Relaxed point defects in Lu2WO6 (P2/c)

Each is one defect in a periodic cell, named by the atoms that it adds and removes. Nearby atoms may have rearranged, and its site needn't be the most stable one. Unless it was free, the lattice is the bulk crystal's, which may come from another functional.

Tc in place of one Lu atom (Lu15O48TcW8, charge +4), loosely relaxed in r2SCAN:
72
Lattice="7.5362 -5.2583 -0.0022 7.5362 5.2583 -0.0022 -2.8454 0 10.8272" pbc="T T T"
O 2.369 0.561 0.384
O 6.489 -3.461 0.494
O 6.273 1.859 0.475
O 9.961 0.207 0.734
Lu 5.158 -1.667 0.845
Lu 5.069 3.681 0.899
O 3.035 -2.283 1.114
O 7.23 -0.779 1.11
O 7.128 4.538 1.19
W 8.819 3.864 1.268
O 10.6 -2.209 1.373
W 8.978 -1.217 1.438
O 4.734 -0.158 2.409
O 8.388 2.459 2.358
O 12.337 -0.139 2.468
O 8.489 -2.725 2.555
Lu 6.822 -4.273 2.667
Lu 6.733 0.938 2.725
Lu 10.717 1.295 2.679
O 1.574 -0.253 2.763
Lu 3.126 1.352 2.75
O 5.189 -2.71 2.887
O 8.992 -0.182 3.007
O 5.199 2.556 2.975
W 4.754 -1.288 4.17
O 6.522 -0.758 4.17
O 6.591 4.527 4.196
O 3.093 -2.431 4.251
W 4.829 3.981 4.25
O 3.112 2.847 4.36
Lu 8.584 -1.653 4.624
O 11.259 0.162 4.646
Lu 8.601 3.595 4.585
O 3.645 0.143 4.657
O 7.219 -3.418 4.826
O 7.294 1.823 4.83
O 4.985 -1.871 5.919
O 4.99 3.419 6.007
O 8.57 -0.139 6.194
Lu 3.627 -3.632 6.259
O 0.897 -0.206 6.268
Lu 3.626 1.654 6.259
W 7.399 -3.973 6.532
O 9.132 2.449 6.512
O 9.054 -2.845 6.583
O 5.689 0.779 6.59
W 7.449 1.312 6.618
O 5.695 -4.586 6.657
O 3.323 0.151 7.827
O 6.926 -2.645 7.926
O 10.833 0.148 7.882
O 7.064 2.744 7.896
Lu 5.396 -0.987 7.988
Lu 1.68 -1.288 8.144
Lu 9.104 -1.226 8.131
Lu 5.337 4.24 8.146
O 3.73 -2.535 8.335
O 7.446 0.177 8.354
O 3.562 2.684 8.508
O -0.066 0.308 8.56
O 5.184 -4.434 9.462
W 3.331 -3.976 9.58
O 5.153 0.586 9.642
W 3.471 1.158 9.616
O 1.705 -2.876 9.72
Tc 7.042 -3.635 9.827
O 1.147 2.324 9.827
Lu 7.18 1.676 9.944
O 2.267 -0.186 10.055
O 9.779 -0.185 10.064
O 6.083 -2.171 10.234
O 5.847 3.452 10.267

Tc in place of one Lu atom (Lu15O48TcW8, charge +2, atomic moments summing to 1.9 μB), loosely relaxed in r2SCAN:
72
Lattice="7.5362 -5.2583 -0.0022 7.5362 5.2583 -0.0022 -2.8454 0 10.8272" pbc="T T T"
O 6.359 1.826 0.519
O 6.434 -3.461 0.552
O 2.386 0.316 0.57
O 10.004 0.115 0.724
Lu 5.098 -1.696 0.861
Lu 5.058 3.599 0.851
O 10.512 -2.504 0.955
O 7.18 -0.775 1.099
O 10.541 2.895 1.099
W 8.873 4 1.196
O 7.116 4.499 1.219
W 8.9 -1.3 1.255
O 4.743 -0.185 2.42
O 12.249 -0.193 2.44
O 8.462 2.55 2.433
O 8.517 -2.709 2.499
Lu 6.819 -4.293 2.686
Lu 6.813 0.98 2.687
Lu 3.101 1.272 2.676
Lu 10.615 1.279 2.689
O 5.183 -2.729 2.924
O 1.462 -0.187 2.887
O 8.953 -0.202 2.924
O 5.168 2.542 2.913
W 4.777 -1.283 4.189
O 6.541 -0.747 4.155
W 4.777 3.98 4.201
O 6.544 4.519 4.172
O 3.104 -2.412 4.284
O 3.108 2.84 4.285
Lu 8.578 3.595 4.548
Lu 8.591 -1.63 4.572
O 3.679 0.162 4.653
O 11.227 0.173 4.655
O 7.255 -3.414 4.87
O 7.269 1.82 4.852
O 5.012 -1.836 5.95
O 4.972 3.456 5.977
O 8.555 -0.152 6.189
Lu 3.643 -3.593 6.273
O 0.862 -0.21 6.283
Lu 3.653 1.672 6.261
O 9.097 -2.826 6.547
O 9.124 2.443 6.529
W 7.443 -3.941 6.615
O 5.695 0.778 6.638
W 7.46 1.304 6.638
O 5.71 -4.497 6.694
O 3.268 0.184 7.832
O 10.871 0.182 7.893
O 7.057 2.749 7.916
O 7.037 -2.584 8.031
Lu 5.39 -0.971 8.096
Lu 1.631 -1.28 8.172
Lu 9.146 -1.26 8.154
Lu 5.375 4.289 8.153
O 3.722 -2.517 8.348
O 7.489 0.193 8.377
O 3.662 2.724 8.416
O -0.044 0.313 8.605
O 5.201 -4.398 9.581
W 3.363 -3.967 9.606
O 5.088 0.686 9.608
W 3.341 1.232 9.604
O 1.69 -2.905 9.728
O 1.485 2.287 9.706
Tc 7.096 -3.57 9.929
Lu 7.123 1.656 9.971
O 2.294 -0.228 10.078
O 9.854 -0.206 10.074
O 5.912 -1.997 10.221
O 5.81 3.457 10.261

Tc in place of one Lu atom (Lu15O48TcW8), loosely relaxed in r2SCAN:
72
Lattice="7.5362 -5.2583 -0.0022 7.5362 5.2583 -0.0022 -2.8454 0 10.8272" pbc="T T T"
O 6.389 1.813 0.529
O 6.405 -3.457 0.554
O 2.348 0.266 0.641
O 9.976 0.146 0.722
Lu 5.072 3.579 0.832
Lu 5.096 -1.696 0.854
O 10.545 -2.483 0.973
O 10.543 2.875 1.094
W 8.894 -1.331 1.17
O 7.14 -0.778 1.173
W 8.891 4.022 1.183
O 7.114 4.509 1.233
O 4.708 -0.199 2.421
O 12.228 -0.203 2.426
O 8.507 -2.734 2.472
O 8.474 2.547 2.466
Lu 6.837 -4.285 2.68
Lu 6.854 0.966 2.669
Lu 3.071 1.273 2.655
Lu 10.573 1.265 2.682
O 5.178 -2.73 2.929
O 1.439 -0.185 2.941
O 8.927 -0.195 2.926
O 5.174 2.535 2.914
W 4.767 -1.276 4.174
O 6.528 -0.742 4.161
W 4.772 3.983 4.171
O 6.534 4.523 4.16
O 3.099 -2.411 4.287
O 3.107 2.845 4.268
Lu 8.585 -1.644 4.539
Lu 8.569 3.594 4.536
O 11.22 0.179 4.645
O 3.678 0.175 4.651
O 7.259 -3.412 4.87
O 7.267 1.818 4.857
O 4.994 -1.822 5.945
O 4.976 3.467 5.954
O 0.881 -0.212 6.247
O 8.547 -0.166 6.169
Lu 3.653 -3.586 6.263
Lu 3.668 1.685 6.258
O 9.131 -2.836 6.513
O 9.129 2.431 6.532
W 7.454 -3.941 6.64
O 5.703 0.775 6.636
W 7.47 1.296 6.638
O 5.702 -4.485 6.674
O 3.271 0.19 7.82
O 10.866 0.184 7.869
O 7.052 2.758 7.899
O 7.072 -2.542 7.967
Lu 5.387 -0.961 8.102
Lu 5.385 4.309 8.144
Lu 1.62 -1.259 8.157
Lu 9.146 -1.289 8.15
O 3.726 -2.507 8.328
O 7.515 0.209 8.37
O 3.714 2.733 8.36
O -0.012 0.323 8.528
O 5.177 -4.365 9.6
W 3.366 -3.968 9.593
O 5.089 0.731 9.576
W 3.306 1.261 9.59
O 1.68 -2.89 9.715
O 1.592 2.305 9.677
Tc 7.066 -3.554 9.925
Lu 7.112 1.664 9.967
O 2.308 -0.235 10.07
O 9.856 -0.222 10.058
O 5.889 -1.866 10.196
O 5.799 3.459 10.251

Tc in place of one Lu atom (Lu15O48TcW8, charge -2, atomic moments summing to 1.8 μB), loosely relaxed in r2SCAN:
72
Lattice="7.5362 -5.2583 -0.0022 7.5362 5.2583 -0.0022 -2.8454 0 10.8272" pbc="T T T"
O 6.34 -3.408 0.537
O 6.421 1.77 0.568
O 9.944 0.119 0.732
Lu 5 -1.637 0.846
O 2.701 0.06 0.755
Lu 5.103 3.557 0.828
O 10.531 2.785 1.122
O 10.613 -2.457 1.154
W 8.819 -1.348 1.183
O 7.074 -0.803 1.243
W 8.887 4.015 1.221
O 7.076 4.499 1.242
O 12.223 -0.217 2.433
O 4.756 -0.19 2.489
O 8.447 2.555 2.46
O 8.487 -2.764 2.569
Lu 6.838 -4.283 2.694
Lu 6.864 0.942 2.717
Lu 10.546 1.208 2.685
Lu 3.115 1.263 2.756
O 5.17 -2.729 2.93
O 1.425 -0.174 2.937
O 8.907 -0.218 2.988
O 5.194 2.512 2.953
O 6.544 4.509 4.149
W 4.767 -1.306 4.19
O 6.528 -0.776 4.232
W 4.781 3.98 4.176
O 3.08 -2.43 4.268
O 3.119 2.854 4.31
Lu 8.553 -1.715 4.591
Lu 8.574 3.623 4.561
O 3.687 0.163 4.674
O 11.233 0.179 4.654
O 7.237 -3.483 4.873
O 7.279 1.822 4.856
O 5.013 3.466 5.947
O 4.911 -1.822 5.966
O 1.042 -0.154 6.135
O 8.588 -0.142 6.159
Lu 3.63 -3.602 6.269
Lu 3.679 1.691 6.277
O 9.173 -2.861 6.526
O 9.126 2.442 6.534
O 5.718 0.744 6.609
W 7.474 1.291 6.645
O 5.647 -4.484 6.655
W 7.424 -3.958 6.709
O 7.062 -2.37 7.647
O 3.291 0.208 7.839
O 10.819 0.179 7.888
O 7.04 2.741 7.879
Lu 9.124 -1.303 8.135
Lu 1.601 -1.205 8.093
Lu 5.38 -0.956 8.1
Lu 5.41 4.331 8.137
O 3.722 -2.53 8.333
O -0.062 0.234 8.32
O 3.817 2.727 8.3
O 7.529 0.229 8.36
W 3.25 -3.963 9.592
O 5.114 0.775 9.566
W 3.312 1.295 9.599
O 5.045 -4.493 9.676
O 1.622 -2.822 9.687
O 1.779 2.416 9.7
O 2.334 -0.229 10.039
Lu 7.102 1.648 9.993
O 5.88 -1.77 10.135
O 9.698 -0.163 10.074
O 5.845 3.496 10.266
Tc 6.48 -3.58 10.771

Tc in place of one Lu atom (Lu15O48TcW8, charge -4), loosely relaxed in r2SCAN:
72
Lattice="7.5362 -5.2583 -0.0022 7.5362 5.2583 -0.0022 -2.8454 0 10.8272" pbc="T T T"
O 6.473 -3.419 0.42
O 6.398 1.783 0.547
O 2.927 -0.049 0.687
O 9.861 0.124 0.729
Lu 4.973 -1.633 0.88
Lu 5.08 3.596 0.857
O 10.589 -2.442 1.12
W 1.366 -1.157 1.149
O 10.563 2.719 1.106
W 8.821 -1.399 1.24
O 7.034 4.483 1.203
O 7.078 -0.836 1.271
Tc 7.829 -4.221 1.667
O 11.993 -0.347 2.448
O 4.836 -0.138 2.496
O 8.422 2.611 2.461
O 8.543 -2.695 2.697
Lu 6.89 0.951 2.71
Lu 3.165 1.265 2.696
Lu 10.535 1.257 2.716
O 5.061 -2.653 2.935
O 8.898 -0.18 3.021
O 1.512 -0.123 3
O 5.225 2.509 2.954
W 4.799 4.021 4.141
W 4.811 -1.296 4.181
O 6.563 -0.742 4.245
O 6.503 4.504 4.211
O 3.045 -2.403 4.348
O 3.127 2.824 4.324
Lu 8.542 3.652 4.497
Lu 8.604 -1.668 4.616
O 3.709 0.169 4.67
O 11.233 0.205 4.697
O 7.274 1.817 4.862
O 7.175 -3.284 5.039
O 4.978 -1.83 5.974
O 4.944 3.463 5.996
Lu 3.64 -3.564 6.242
O 0.955 -0.161 6.168
O 8.539 -0.169 6.195
Lu 3.683 1.702 6.241
O 9.104 2.428 6.542
O 9.17 -2.855 6.583
O 5.697 0.755 6.642
W 7.459 1.297 6.647
O 5.666 -4.496 6.71
W 7.427 -3.941 6.678
O 3.265 0.23 7.822
O 10.75 0.176 7.8
O 7.062 -2.505 7.924
O 7.037 2.734 7.879
Lu 1.61 -1.233 8.105
Lu 5.384 -0.979 8.148
Lu 5.386 4.277 8.095
Lu 9.121 -1.295 8.164
O 3.695 -2.479 8.267
O -0.037 0.182 8.449
O 7.51 0.217 8.375
O 3.728 2.757 8.369
O 5.027 -4.534 9.498
W 3.26 -3.971 9.496
O 5.106 0.785 9.547
W 3.329 1.283 9.596
O 1.627 -2.825 9.677
O 1.642 2.334 9.715
O 2.394 -0.257 10.032
Lu 7.123 1.647 10.032
Lu 7.015 -3.672 10.133
O 9.716 -0.194 10.071
O 5.848 -1.792 10.175
O 5.866 3.453 10.214

Tc in place of one Lu atom (Lu15O48TcW8, charge -3, atomic moments summing to 0.9 μB), loosely relaxed in r2SCAN:
72
Lattice="7.5362 -5.2583 -0.0022 7.5362 5.2583 -0.0022 -2.8454 0 10.8272" pbc="T T T"
O 6.498 -3.433 0.411
O 6.397 1.789 0.541
O 9.906 0.177 0.722
O 2.602 0.174 0.759
Lu 5.061 3.583 0.85
Lu 5.086 -1.712 0.868
O 10.566 -2.432 1.104
O 10.574 2.833 1.084
W 8.875 -1.345 1.236
O 7.113 -0.825 1.248
W 8.853 4.033 1.166
O 6.996 4.444 1.314
Tc 7.814 -4.268 1.693
O 11.99 -0.356 2.444
O 4.804 -0.178 2.435
O 8.45 2.558 2.464
O 8.578 -2.696 2.652
Lu 6.874 0.945 2.696
Lu 3.182 1.266 2.723
Lu 10.561 1.282 2.698
O 5.072 -2.685 2.923
O 5.212 2.492 2.947
O 1.5 -0.151 3.01
O 8.921 -0.182 2.994
W 4.792 4.017 4.14
W 4.813 -1.307 4.159
O 6.563 -0.746 4.202
O 6.499 4.482 4.22
O 3.053 -2.397 4.335
O 3.126 2.823 4.331
Lu 8.541 3.636 4.512
Lu 8.609 -1.669 4.594
O 3.739 0.173 4.654
O 11.231 0.209 4.682
O 7.272 1.805 4.862
O 7.191 -3.295 5.003
O 4.991 -1.828 5.951
O 4.934 3.463 5.998
Lu 3.655 -3.56 6.223
O 0.977 -0.165 6.161
O 8.542 -0.173 6.185
Lu 3.687 1.694 6.246
O 9.112 2.423 6.544
W 7.441 -3.949 6.64
O 9.173 -2.858 6.574
O 5.704 0.757 6.65
W 7.469 1.293 6.641
O 5.678 -4.496 6.691
O 3.273 0.209 7.844
O 10.781 0.175 7.792
O 7.066 -2.505 7.898
O 7.047 2.734 7.888
Lu 9.142 -1.289 8.141
Lu 1.611 -1.238 8.117
Lu 5.402 -0.97 8.131
Lu 5.4 4.276 8.08
O 3.716 -2.498 8.269
O -0.033 0.179 8.429
O 7.525 0.216 8.378
O 3.733 2.743 8.372
O 5.065 -4.532 9.517
W 3.295 -3.987 9.474
O 5.105 0.779 9.56
W 3.332 1.273 9.595
O 1.662 -2.843 9.692
O 1.651 2.359 9.704
Lu 7.065 -3.59 10.014
Lu 7.135 1.673 10.003
O 2.319 -0.229 10.069
O 9.773 -0.2 10.059
O 5.865 -1.762 10.173
O 5.819 3.447 10.23

Tc in place of one Lu atom (Lu15O48TcW8, charge -1, atomic moments summing to 1 μB), loosely relaxed in r2SCAN:
72
Lattice="7.5362 -5.2583 -0.0022 7.5362 5.2583 -0.0022 -2.8454 0 10.8272" pbc="T T T"
O 6.372 1.81 0.536
O 6.39 -3.475 0.55
O 2.282 0.367 0.632
O 9.931 0.259 0.746
Lu 5.127 -1.698 0.849
Lu 5.101 3.591 0.85
O 10.555 2.936 1.099
W 8.944 -1.289 1.22
O 7.147 -0.777 1.202
W 8.905 4.055 1.178
O 7.118 4.518 1.247
O 10.619 -2.233 1.341
O 4.701 -0.192 2.416
O 12.268 -0.174 2.447
O 8.475 2.555 2.447
O 8.475 -2.728 2.494
Lu 6.838 -4.274 2.68
Lu 6.871 0.956 2.66
Lu 3.076 1.299 2.682
Lu 10.586 1.285 2.682
O 5.172 -2.723 2.926
O 1.46 -0.187 2.94
O 8.934 -0.159 2.98
O 5.218 2.533 2.961
W 4.769 -1.268 4.174
O 6.529 -0.746 4.158
W 4.786 3.988 4.172
O 6.547 4.524 4.178
O 3.1 -2.406 4.29
O 3.118 2.849 4.299
Lu 8.585 -1.662 4.54
Lu 8.566 3.565 4.511
O 11.218 0.18 4.648
O 3.691 0.187 4.652
O 7.259 -3.43 4.84
O 7.262 1.797 4.851
O 4.993 -1.812 5.944
O 4.983 3.455 5.959
O 0.946 -0.239 6.17
O 8.504 -0.206 6.18
Lu 3.675 -3.594 6.261
Lu 3.663 1.684 6.262
O 9.13 -2.852 6.505
O 9.133 2.386 6.517
W 7.474 -3.998 6.599
O 5.691 0.757 6.635
W 7.458 1.276 6.629
O 5.699 -4.52 6.655
O 3.276 0.18 7.816
O 10.819 0.164 7.826
O 7.047 -2.578 7.913
O 7.043 2.744 7.874
Lu 1.658 -1.301 8.118
Lu 5.389 -0.965 8.132
Lu 5.358 4.293 8.101
Lu 9.121 -1.31 8.158
O 3.741 -2.512 8.326
O 0.063 0.239 8.423
O 7.492 0.198 8.383
O 3.682 2.736 8.361
O 5.145 -4.388 9.53
W 3.334 -3.994 9.58
O 5.069 0.746 9.568
W 3.267 1.259 9.595
Tc 6.985 -3.669 9.749
O 1.653 -2.891 9.706
O 1.537 2.283 9.707
Lu 7.094 1.689 9.954
O 2.298 -0.254 10.058
O 9.824 -0.26 10.051
O 5.814 3.505 10.237
O 6.006 -1.861 10.279

Tc in place of one Lu atom (Lu15O48TcW8, charge +1, atomic moments summing to 0.9 μB), loosely relaxed in r2SCAN:
72
Lattice="7.5362 -5.2583 -0.0022 7.5362 5.2583 -0.0022 -2.8454 0 10.8272" pbc="T T T"
O 6.433 1.855 0.54
O 6.393 -3.402 0.559
Lu 5.029 -1.63 0.83
O 10.046 0.055 0.751
O 2.532 0.17 0.869
Lu 5.056 3.592 0.861
O 10.542 2.787 1.122
W 8.859 -1.314 1.246
O 7.104 -0.766 1.249
W 8.9 3.968 1.216
O 10.543 -2.569 1.261
O 7.155 4.525 1.254
O 8.5 -2.749 2.512
O 12.29 -0.16 2.458
O 4.603 -0.06 2.463
O 8.477 2.601 2.506
Lu 6.808 -4.261 2.709
Lu 6.83 1 2.708
Tc 3.018 1.207 2.701
Lu 10.598 1.224 2.706
O 5.171 -2.649 2.906
O 8.906 -0.169 2.948
O 5.209 2.552 2.904
O 1.495 -0.078 2.954
O 3.128 2.703 4.148
W 4.737 -1.274 4.188
O 6.49 -0.73 4.154
W 4.809 3.951 4.169
O 6.559 4.516 4.183
O 3.108 -2.468 4.287
Lu 8.605 -1.665 4.552
O 3.546 0.168 4.55
Lu 8.622 3.626 4.587
O 11.154 0.067 4.657
O 7.223 -3.394 4.87
O 7.263 1.855 4.855
O 4.937 3.399 5.929
O 4.906 -1.766 5.961
O 8.537 -0.152 6.152
O 1.031 -0.127 6.172
Lu 3.629 1.612 6.24
Lu 3.64 -3.628 6.262
O 9.145 -2.808 6.5
O 9.131 2.439 6.525
O 5.696 -4.52 6.61
W 7.45 -3.954 6.632
O 5.693 0.736 6.6
W 7.446 1.293 6.619
O 7.054 -2.547 7.894
O 3.311 0.18 7.872
O 10.846 0.18 7.868
O 7.039 2.705 7.894
Lu 1.635 -1.254 8.124
Lu 9.175 -1.251 8.118
Lu 5.409 -0.96 8.129
Lu 5.398 4.299 8.106
O 3.771 -2.549 8.348
O 3.757 2.71 8.347
O -0.044 0.178 8.371
O 7.498 0.176 8.368
O 5.118 -4.522 9.637
W 3.365 -3.962 9.621
O 5.113 0.73 9.63
W 3.359 1.301 9.604
O 1.677 -2.819 9.715
O 1.668 2.452 9.733
Lu 7.186 -3.647 9.996
Lu 7.171 1.625 9.977
O 2.232 -0.124 10.074
O 9.806 -0.148 10.084
O 5.877 -1.862 10.315
O 5.892 3.479 10.273

Tc in place of one Lu atom (Lu15O48TcW8, charge +3, atomic moments summing to 0.9 μB), loosely relaxed in r2SCAN:
72
Lattice="7.5362 -5.2583 -0.0022 7.5362 5.2583 -0.0022 -2.8454 0 10.8272" pbc="T T T"
O 6.45 -3.477 0.514
O 2.383 0.469 0.494
O 6.332 1.828 0.501
O 9.937 0.204 0.724
Lu 5.151 -1.68 0.845
Lu 5.067 3.627 0.874
O 3.033 -2.296 1.108
O 7.224 -0.794 1.097
W 8.853 3.947 1.233
O 7.122 4.507 1.196
O 10.592 -2.214 1.381
W 8.971 -1.232 1.423
O 4.754 -0.17 2.414
O 8.436 2.519 2.384
O 12.309 -0.157 2.454
O 8.465 -2.721 2.554
Lu 6.815 -4.289 2.668
Lu 6.772 0.958 2.71
Lu 3.123 1.314 2.713
Lu 10.687 1.306 2.677
O 1.515 -0.211 2.82
O 5.182 -2.718 2.9
O 8.979 -0.181 2.996
O 5.208 2.546 2.958
W 4.768 -1.286 4.173
O 6.533 -0.758 4.167
W 4.807 3.98 4.223
O 6.57 4.526 4.194
O 3.096 -2.421 4.264
O 3.117 2.84 4.327
Lu 8.59 -1.661 4.613
O 3.66 0.149 4.649
O 11.243 0.167 4.643
Lu 8.589 3.595 4.562
O 7.21 -3.415 4.84
O 7.29 1.816 4.834
O 4.99 -1.859 5.93
O 4.977 3.433 5.993
O 8.548 -0.16 6.197
Lu 3.631 -3.626 6.263
O 0.877 -0.209 6.275
Lu 3.64 1.657 6.251
O 9.085 -2.857 6.544
O 9.128 2.438 6.514
W 7.403 -3.96 6.55
O 5.69 0.771 6.601
W 7.452 1.301 6.622
O 5.691 -4.559 6.68
O 3.299 0.156 7.819
O 6.998 -2.6 7.92
O 10.816 0.144 7.877
O 7.057 2.745 7.894
Lu 5.391 -0.988 8.012
Lu 1.668 -1.296 8.145
Lu 5.325 4.241 8.139
Lu 9.08 -1.284 8.157
O 3.736 -2.545 8.345
O 7.451 0.182 8.363
O 3.578 2.692 8.49
O -0.079 0.303 8.581
O 5.145 -4.495 9.533
W 3.33 -4.003 9.585
O 5.117 0.61 9.619
W 3.42 1.176 9.62
O 1.692 -2.889 9.715
O 1.256 2.302 9.841
Tc 7.043 -3.659 9.853
Lu 7.16 1.678 9.947
O 2.271 -0.212 10.056
O 9.779 -0.208 10.068
O 6.089 -2.188 10.236
O 5.847 3.463 10.26
